Relaxed structures from a DFT study of Pd on Mo's site at the 1/2⟨111⟩ edge dislocation in Mo (Im-3m)

They can include metastable forms and reference structures, such as a clean host or a free molecule. Learned potentials proposed many of the starting structures, and made any amorphous part.

The defect in the dipole's cell (Mo608Pd), relaxed in PBEsol with the first 429 atoms held:
609
Lattice="39.4671 0 0 0.48 30.9928 -2.5555 0 0 7.6665" pbc="T T T"
Mo 0.737 15.525 -1.279
Mo 3.352 15.666 -1.283
Mo 16.553 15.688 -1.271
Mo 5.978 15.79 -1.285
Mo 13.926 15.808 -1.269
Mo 8.623 15.868 -1.281
Mo 11.278 15.875 -1.274
Mo 0.596 20.058 -1.292
Mo 3.249 20.169 -1.292
Mo 16.651 20.191 -1.264
Mo 5.921 20.255 -1.288
Mo 8.605 20.305 -1.281
Mo 11.294 20.31 -1.274
Mo 13.979 20.27 -1.267
Mo 39.84 24.508 -1.276
Mo 3.116 24.606 -1.279
Mo 16.776 24.633 -1.279
Mo 5.853 24.684 -1.278
Mo 8.585 24.732 -1.278
Mo 11.314 24.739 -1.277
Mo 14.043 24.704 -1.277
Mo 36.798 28.696 -1.271
Mo 39.632 28.833 -1.274
Mo 19.711 28.874 -1.284
Mo 2.982 28.958 -1.275
Mo 16.897 29.002 -1.282
Mo 5.782 29.067 -1.276
Mo 8.563 29.141 -1.276
Mo 14.105 29.103 -1.283
Mo 11.332 29.156 -1.281
Mo 7.921 9.15 -0.061
Mo 0.536 0.027 -0.001
Mo 17.433 0.123 -0.001
Mo 3.369 0.162 -0.002
Mo 6.193 0.287 -0.003
Mo 14.602 0.259 -0.001
Mo 8.998 0.365 -0.001
Mo 11.792 0.355 -0.001
Mo 26 4.092 0.002
Mo 28.751 4.053 -0.001
Mo 31.499 4.063 -0.003
Mo 34.255 4.121 -0.004
Mo 23.237 4.174 0.003
Mo 37.024 4.211 -0.005
Mo 0.342 4.321 -0.009
Mo 20.457 4.281 0.006
Mo 3.151 4.448 -0.015
Mo 17.654 4.41 0.012
Mo 6.005 4.602 -0.018
Mo 14.806 4.567 0.015
Mo 11.882 4.737 0
Mo 8.942 4.756 -0.001
Mo 26.061 8.509 -0.007
Mo 28.769 8.474 -0.003
Mo 31.477 8.481 0.001
Mo 34.185 8.527 0.005
Mo 23.36 8.578 -0.009
Mo 36.887 8.604 0.007
Mo 20.668 8.673 -0.008
Mo 39.581 8.703 0.005
Mo 2.783 8.817 0
Mo 17.996 8.785 -0.003
Mo 15.368 8.926 0.015
Mo 5.402 8.957 -0.021
Mo 10.372 9.237 0.008
Mo 36.768 13.08 0.011
Mo 20.845 13.179 -0.012
Mo 39.395 13.207 0.009
Mo 2.541 13.349 0.006
Mo 18.233 13.32 -0.008
Mo 5.145 13.5 0.004
Mo 15.631 13.474 -0.004
Mo 7.76 13.626 0.002
Mo 13.021 13.609 -0.001
Mo 10.391 13.67 0
Mo 39.271 17.75 -0.011
Mo 2.426 17.883 -0.013
Mo 5.066 17.995 -0.012
Mo 15.719 17.981 0.014
Mo 7.724 18.072 -0.007
Mo 10.396 18.096 0.002
Mo 13.065 18.064 0.01
Mo 39.064 22.264 -0.007
Mo 2.286 22.367 -0.008
Mo 15.813 22.448 0.007
Mo 4.986 22.452 -0.007
Mo 7.693 22.509 -0.004
Mo 10.401 22.529 0.001
Mo 13.109 22.507 0.004
Mo 38.8 26.642 0.008
Mo 2.124 26.756 0.004
Mo 4.898 26.854 0.002
Mo 7.657 26.924 0.001
Mo 10.407 26.95 0
Mo 13.156 26.926 -0.003
Mo 15.914 26.857 -0.004
Mo 35.763 30.797 -0.001
Mo 21.696 30.924 -0.001
Mo 38.594 30.931 -0.001
Mo 12.836 9.119 0.058
Mo 4.847 6.682 1.25
Mo 7.726 6.818 1.226
Mo 30.587 1.847 1.276
Mo 25.041 1.926 1.281
Mo 27.819 1.855 1.279
Mo 33.362 1.905 1.274
Mo 22.242 2.038 1.281
Mo 36.157 2.006 1.274
Mo 38.969 2.127 1.272
Mo 19.421 2.17 1.283
Mo 2.33 2.26 1.269
Mo 16.58 2.319 1.285
Mo 5.179 2.408 1.269
Mo 8.033 2.543 1.271
Mo 13.721 2.477 1.281
Mo 10.875 2.571 1.279
Mo 25.12 6.316 1.276
Mo 27.85 6.268 1.276
Mo 30.578 6.262 1.276
Mo 33.309 6.298 1.277
Mo 22.385 6.396 1.278
Mo 36.044 6.367 1.277
Mo 19.643 6.496 1.283
Mo 38.785 6.46 1.275
Mo 2.066 6.567 1.267
Mo 16.886 6.612 1.296
Mo 14.068 6.742 1.31
Mo 11.056 6.852 1.3
Mo 27.882 10.699 1.27
Mo 30.571 10.69 1.277
Mo 33.258 10.725 1.284
Mo 22.534 10.842 1.262
Mo 25.2 10.752 1.264
Mo 35.934 10.801 1.29
Mo 38.594 10.906 1.29
Mo 1.764 11.03 1.288
Mo 19.887 10.957 1.265
Mo 17.268 11.093 1.27
Mo 4.369 11.178 1.281
Mo 14.681 11.264 1.281
Mo 6.945 11.353 1.271
Mo 12.107 11.42 1.286
Mo 9.524 11.462 1.274
Mo 38.463 15.43 1.279
Mo 1.608 15.573 1.275
Mo 17.425 15.642 1.284
Mo 4.225 15.71 1.271
Mo 6.857 15.822 1.271
Mo 14.804 15.772 1.287
Mo 9.509 15.879 1.276
Mo 12.163 15.86 1.284
Mo 1.477 20.097 1.264
Mo 4.138 20.201 1.263
Mo 14.872 20.248 1.29
Mo 6.814 20.276 1.27
Mo 9.502 20.311 1.276
Mo 12.19 20.302 1.284
Mo 1.288 24.542 1.279
Mo 4.029 24.635 1.277
Mo 6.765 24.704 1.276
Mo 9.495 24.739 1.278
Mo 12.223 24.732 1.278
Mo 14.953 24.684 1.278
Mo 37.745 28.743 1.284
Mo 1.106 28.876 1.282
Mo 3.917 28.997 1.28
Mo 17.833 28.961 1.272
Mo 6.712 29.097 1.28
Mo 12.255 29.145 1.275
Mo 15.033 29.074 1.272
Mo 9.486 29.154 1.278
Mo 37.95 4.246 2.55
Mo 1.275 4.361 2.545
Mo 4.096 4.495 2.539
Mo 6.971 4.659 2.537
Mo 26.964 8.493 2.55
Mo 21.564 8.639 2.547
Mo 24.26 8.552 2.547
Mo 6.254 9.014 2.521
Mo 8.748 9.203 2.507
Mo 19.102 13.271 2.546
Mo 0.676 17.796 2.544
Mo 3.303 17.923 2.542
Mo 5.95 18.025 2.544
Mo 0.491 22.3 2.548
Mo 3.185 22.398 2.547
Mo 5.887 22.475 2.549
Mo 1.48 0.072 2.554
Mo 18.378 0.075 2.554
Mo 4.312 0.206 2.554
Mo 15.544 0.216 2.554
Mo 7.13 0.321 2.553
Mo 12.727 0.331 2.556
Mo 9.93 0.373 2.554
Mo 24.16 4.143 2.558
Mo 26.917 4.074 2.557
Mo 29.666 4.051 2.554
Mo 32.417 4.078 2.552
Mo 35.176 4.148 2.552
Mo 21.386 4.243 2.561
Mo 18.592 4.365 2.566
Mo 15.761 4.51 2.57
Mo 12.871 4.684 2.567
Mo 9.923 4.78 2.555
Mo 29.671 8.472 2.554
Mo 32.38 8.492 2.558
Mo 35.087 8.55 2.561
Mo 37.787 8.635 2.562
Mo 1.008 8.739 2.56
Mo 18.882 8.746 2.551
Mo 3.665 8.86 2.552
Mo 16.235 8.876 2.562
Mo 13.665 9.045 2.599
Mo 11.18 9.222 2.593
Mo 35.006 13.008 2.566
Mo 37.646 13.12 2.566
Mo 0.801 13.253 2.564
Mo 3.409 13.399 2.561
Mo 16.498 13.422 2.551
Mo 6.015 13.547 2.559
Mo 13.892 13.569 2.553
Mo 8.635 13.652 2.557
Mo 11.269 13.661 2.556
Mo 16.6 17.945 2.569
Mo 13.952 18.041 2.567
Mo 8.614 18.086 2.55
Mo 11.287 18.092 2.56
Mo 16.712 22.421 2.562
Mo 8.596 22.52 2.553
Mo 11.304 22.526 2.557
Mo 14.012 22.491 2.56
Mo 39.732 26.682 2.562
Mo 3.05 26.791 2.558
Mo 16.837 26.826 2.55
Mo 5.819 26.882 2.557
Mo 8.574 26.938 2.556
Mo 11.323 26.948 2.554
Mo 14.074 26.907 2.552
Mo 36.706 30.841 2.555
Mo 39.539 30.976 2.555
Mo 28.742 1.844 3.833
Mo 25.969 1.896 3.836
Mo 31.511 1.86 3.83
Mo 34.292 1.935 3.829
Mo 23.177 1.997 3.836
Mo 37.092 2.045 3.829
Mo 20.364 2.124 3.837
Mo 0.443 2.17 3.827
Mo 3.277 2.308 3.824
Mo 17.53 2.267 3.84
Mo 14.674 2.425 3.839
Mo 6.132 2.458 3.825
Mo 8.98 2.568 3.826
Mo 11.822 2.555 3.837
Mo 26.031 6.296 3.831
Mo 28.759 6.262 3.831
Mo 31.488 6.269 3.831
Mo 34.22 6.318 3.832
Mo 23.297 6.366 3.832
Mo 36.957 6.397 3.832
Mo 0.233 6.494 3.828
Mo 20.558 6.461 3.835
Mo 2.987 6.605 3.816
Mo 17.809 6.572 3.845
Mo 5.788 6.724 3.801
Mo 8.73 6.847 3.791
Mo 26.093 10.73 3.821
Mo 28.778 10.691 3.827
Mo 31.467 10.697 3.834
Mo 34.152 10.747 3.842
Mo 23.421 10.809 3.817
Mo 36.823 10.834 3.845
Mo 20.767 10.916 3.819
Mo 39.476 10.945 3.845
Mo 18.138 11.045 3.824
Mo 2.636 11.076 3.842
Mo 5.231 11.236 3.833
Mo 15.54 11.203 3.832
Mo 7.805 11.399 3.826
Mo 12.967 11.376 3.841
Mo 10.387 11.468 3.835
Mo 36.719 15.337 3.837
Mo 39.334 15.478 3.833
Mo 2.48 15.62 3.828
Mo 18.296 15.595 3.837
Mo 15.679 15.732 3.841
Mo 5.101 15.752 3.825
Mo 7.739 15.848 3.828
Mo 13.045 15.837 3.841
Mo 10.394 15.881 3.835
Mo 39.184 20.016 3.82
Mo 2.362 20.134 3.819
Mo 5.028 20.23 3.821
Mo 15.762 20.221 3.846
Mo 7.709 20.293 3.827
Mo 10.398 20.313 3.834
Mo 13.085 20.288 3.841
Mo 38.925 24.473 3.838
Mo 2.202 24.575 3.833
Mo 4.942 24.661 3.832
Mo 7.675 24.72 3.832
Mo 10.405 24.741 3.833
Mo 13.133 24.72 3.833
Mo 15.864 24.66 3.832
Mo 38.689 28.789 3.839
Mo 2.045 28.918 3.836
Mo 18.771 28.919 3.827
Mo 4.851 29.034 3.835
Mo 15.964 29.04 3.828
Mo 7.638 29.122 3.835
Mo 13.179 29.128 3.829
Mo 10.409 29.159 3.832
Mo 15.018 6.695 3.86
Mo 12.106 6.833 3.881
Mo 19.324 0.027 5.11
Mo 2.425 0.117 5.11
Mo 5.254 0.248 5.109
Mo 16.488 0.17 5.109
Mo 8.065 0.348 5.109
Mo 13.663 0.298 5.111
Mo 10.86 0.369 5.109
Mo 25.081 4.116 5.113
Mo 27.834 4.061 5.111
Mo 30.582 4.054 5.108
Mo 33.335 4.097 5.107
Mo 22.313 4.207 5.115
Mo 36.099 4.179 5.106
Mo 19.526 4.322 5.119
Mo 38.878 4.283 5.103
Mo 2.211 4.403 5.099
Mo 5.047 4.546 5.093
Mo 16.71 4.458 5.126
Mo 13.843 4.626 5.127
Mo 7.948 4.712 5.099
Mo 10.895 4.772 5.108
Mo 25.16 8.528 5.103
Mo 27.866 8.482 5.106
Mo 30.574 8.474 5.11
Mo 33.283 8.508 5.114
Mo 22.462 8.607 5.102
Mo 35.988 8.576 5.117
Mo 19.774 8.708 5.104
Mo 38.685 8.668 5.117
Mo 1.898 8.776 5.114
Mo 17.114 8.829 5.112
Mo 4.54 8.907 5.101
Mo 14.512 8.981 5.139
Mo 7.095 9.082 5.061
Mo 9.574 9.234 5.087
Mo 35.888 13.042 5.121
Mo 19.972 13.224 5.099
Mo 38.521 13.163 5.121
Mo 1.672 13.3 5.119
Mo 4.277 13.45 5.115
Mo 17.365 13.37 5.104
Mo 14.762 13.523 5.107
Mo 6.886 13.59 5.114
Mo 12.146 13.64 5.111
Mo 9.513 13.667 5.112
Mo 38.4 17.703 5.101
Mo 1.55 17.84 5.099
Mo 17.478 17.906 5.124
Mo 4.184 17.96 5.098
Mo 14.837 18.013 5.123
Mo 6.836 18.051 5.101
Mo 9.504 18.094 5.109
Mo 12.177 18.081 5.118
Mo 1.388 22.334 5.103
Mo 4.085 22.426 5.103
Mo 6.79 22.494 5.105
Mo 9.499 22.527 5.11
Mo 12.207 22.519 5.113
Mo 14.913 22.471 5.117
Mo 37.864 26.6 5.121
Mo 1.196 26.72 5.116
Mo 3.974 26.824 5.113
Mo 17.761 26.792 5.105
Mo 6.739 26.905 5.112
Mo 9.491 26.947 5.111
Mo 12.239 26.94 5.108
Mo 14.993 26.884 5.107
Mo 34.821 30.755 5.111
Mo 37.65 30.886 5.111
Mo 20.75 30.972 5.11
Mo 12.011 9.179 5.168
Mo 6.746 6.771 6.35
Mo 29.665 1.842 6.388
Mo 26.895 1.872 6.391
Mo 32.435 1.88 6.385
Mo 24.11 1.959 6.391
Mo 35.223 1.969 6.385
Mo 21.304 2.08 6.392
Mo 38.03 2.085 6.383
Mo 1.385 2.214 6.382
Mo 18.477 2.218 6.394
Mo 4.227 2.357 6.38
Mo 15.628 2.372 6.396
Mo 7.084 2.505 6.384
Mo 12.77 2.521 6.391
Mo 9.927 2.575 6.386
Mo 24.209 6.34 6.387
Mo 26.94 6.28 6.386
Mo 29.668 6.26 6.387
Mo 32.398 6.281 6.387
Mo 35.132 6.341 6.387
Mo 21.472 6.427 6.389
Mo 37.871 6.428 6.387
Mo 1.149 6.53 6.381
Mo 18.727 6.533 6.397
Mo 3.913 6.644 6.367
Mo 15.956 6.653 6.412
Mo 13.098 6.794 6.433
Mo 9.837 6.851 6.375
Mo 26.987 10.712 6.378
Mo 29.674 10.688 6.385
Mo 32.363 10.709 6.392
Mo 24.31 10.779 6.374
Mo 35.044 10.772 6.399
Mo 21.649 10.878 6.373
Mo 37.71 10.868 6.401
Mo 0.888 10.987 6.401
Mo 19.011 11 6.377
Mo 3.505 11.125 6.396
Mo 16.403 11.146 6.383
Mo 6.089 11.297 6.385
Mo 13.826 11.325 6.396
Mo 8.665 11.438 6.381
Mo 11.248 11.452 6.396
Mo 37.592 15.383 6.391
Mo 19.163 15.544 -1.278
Mo 27.079 19.599 -1.277
Mo 29.652 19.558 -1.284
Mo 32.242 19.627 -1.261
Mo 24.505 19.769 -1.297
Mo 34.821 19.785 -1.277
Mo 21.919 19.945 -1.279
Mo 37.428 19.928 -1.287
Mo 19.297 20.081 -1.269
Mo 28.173 24.151 -1.263
Mo 25.082 24.274 -1.33
Mo 22.272 24.427 -1.301
Mo 37.091 24.396 -1.264
Mo 19.516 24.542 -1.286
Mo 28.264 28.433 -1.278
Mo 31.106 28.444 -1.269
Mo 25.422 28.548 -1.285
Mo 33.957 28.559 -1.268
Mo 22.561 28.721 -1.286
Mo 31.383 24.17 -1.204
Mo 34.303 24.284 -1.244
Mo 26.366 21.909 -0.149
Mo 28.787 12.91 -0.007
Mo 31.46 12.919 0.004
Mo 26.12 12.956 -0.014
Mo 34.121 12.981 0.009
Mo 23.471 13.05 -0.018
Mo 28.8 17.345 -0.006
Mo 26.168 17.41 -0.004
Mo 31.424 17.369 -0.002
Mo 34.046 17.47 -0.002
Mo 23.564 17.565 -0.006
Mo 36.655 17.611 -0.007
Mo 20.961 17.72 0.002
Mo 18.349 17.861 0.01
Mo 28.834 21.821 -0.006
Mo 33.788 22.006 0.033
Mo 23.817 22.108 -0.026
Mo 36.397 22.145 0.005
Mo 21.179 22.254 -0.004
Mo 18.506 22.362 0.005
Mo 30.197 26.246 0.015
Mo 27.257 26.271 -0.006
Mo 33.134 26.367 0.022
Mo 24.346 26.461 -0.021
Mo 35.991 26.513 0.018
Mo 21.495 26.632 -0.017
Mo 18.691 26.757 -0.008
Mo 30.144 30.63 0.001
Mo 27.35 30.659 0.001
Mo 32.947 30.689 0.003
Mo 24.539 30.772 -0.002
Mo 31.274 21.822 0.101
Mo 26.06 24.22 1.227
Mo 23.206 24.383 1.244
Mo 27.908 15.138 1.269
Mo 30.564 15.126 1.277
Mo 25.265 15.217 1.264
Mo 33.212 15.19 1.283
Mo 22.643 15.349 1.268
Mo 35.843 15.299 1.282
Mo 20.033 15.495 1.275
Mo 27.942 19.564 1.263
Mo 30.518 19.57 1.291
Mo 25.365 19.71 1.257
Mo 33.101 19.669 1.292
Mo 35.685 19.835 1.274
Mo 22.788 19.894 1.272
Mo 20.175 20.039 1.284
Mo 38.302 19.974 1.266
Mo 17.536 20.157 1.29
Mo 29.266 24.153 1.312
Mo 32.4 24.209 1.327
Mo 35.243 24.321 1.307
Mo 38.01 24.433 1.287
Mo 20.433 24.505 1.264
Mo 17.69 24.606 1.274
Mo 29.211 28.423 1.284
Mo 26.373 28.5 1.273
Mo 32.056 28.478 1.286
Mo 34.908 28.605 1.287
Mo 23.517 28.661 1.27
Mo 20.662 28.825 1.27
Mo 27.162 21.836 2.409
Mo 27.009 12.935 2.544
Mo 24.352 13.015 2.538
Mo 21.717 13.132 2.54
Mo 29.679 17.326 2.549
Mo 27.044 17.383 2.548
Mo 37.525 17.658 2.548
Mo 24.68 22.055 2.505
Mo 22.063 22.21 2.545
Mo 25.322 26.386 2.54
Mo 22.437 26.583 2.535
Mo 19.623 26.719 2.545
Mo 29.679 12.906 2.552
Mo 32.349 12.933 2.561
Mo 32.301 17.397 2.555
Mo 24.438 17.519 2.553
Mo 34.918 17.514 2.554
Mo 21.83 17.667 2.553
Mo 19.223 17.817 2.563
Mo 32.088 21.893 2.629
Mo 34.645 22.054 2.577
Mo 37.28 22.184 2.555
Mo 19.4 22.329 2.556
Mo 28.24 26.226 2.566
Mo 31.192 26.277 2.571
Mo 34.096 26.421 2.579
Mo 36.932 26.558 2.569
Mo 28.284 30.638 2.558
Mo 31.077 30.641 2.558
Mo 25.48 30.727 2.553
Mo 33.886 30.723 2.558
Mo 22.651 30.868 2.554
Mo 29.605 21.769 2.664
Mo 28.793 15.129 3.827
Mo 31.448 15.142 3.836
Mo 26.144 15.186 3.82
Mo 34.091 15.221 3.839
Mo 23.514 15.302 3.821
Mo 20.902 15.446 3.828
Mo 28.812 19.52 3.816
Mo 26.239 19.678 3.83
Mo 33.958 19.73 3.839
Mo 23.648 19.83 3.819
Mo 36.557 19.883 3.826
Mo 21.05 19.993 3.836
Mo 18.418 20.12 3.844
Mo 27.066 24.112 3.798
Mo 24.133 24.347 3.787
Mo 21.352 24.468 3.815
Mo 18.602 24.575 3.827
Mo 30.158 28.423 3.842
Mo 27.32 28.456 3.832
Mo 33.007 28.515 3.841
Mo 24.47 28.604 3.827
Mo 35.858 28.653 3.842
Mo 21.611 28.774 3.826
Mo 31.381 19.592 3.856
Mo 30.433 24.16 3.867
Mo 33.367 24.251 3.875
Mo 36.172 24.359 3.853
Pd 27.967 21.787 5.028
Mo 25.45 22.006 5.023
Mo 27.898 12.92 5.102
Mo 30.57 12.91 5.111
Mo 25.236 12.984 5.095
Mo 33.236 12.955 5.119
Mo 22.593 13.09 5.094
Mo 30.555 17.342 5.111
Mo 27.92 17.353 5.107
Mo 33.176 17.43 5.109
Mo 25.301 17.464 5.102
Mo 22.697 17.615 5.107
Mo 35.787 17.563 5.107
Mo 20.094 17.77 5.117
Mo 35.517 22.102 5.121
Mo 22.924 22.161 5.093
Mo 38.169 22.223 5.108
Mo 20.29 22.292 5.111
Mo 17.611 22.393 5.115
Mo 29.22 26.211 5.117
Mo 26.286 26.312 5.093
Mo 32.167 26.319 5.14
Mo 23.391 26.525 5.092
Mo 35.046 26.468 5.131
Mo 20.556 26.677 5.098
Mo 29.213 30.629 5.114
Mo 26.417 30.689 5.11
Mo 32.01 30.659 5.114
Mo 23.597 30.818 5.11
Mo 30.484 21.801 5.205
Mo 32.937 21.952 5.162
Mo 29.679 15.123 6.387
Mo 27.027 15.16 6.377
Mo 32.332 15.163 6.393
Mo 24.389 15.259 6.375
Mo 34.968 15.259 6.394
Mo 21.771 15.397 6.381
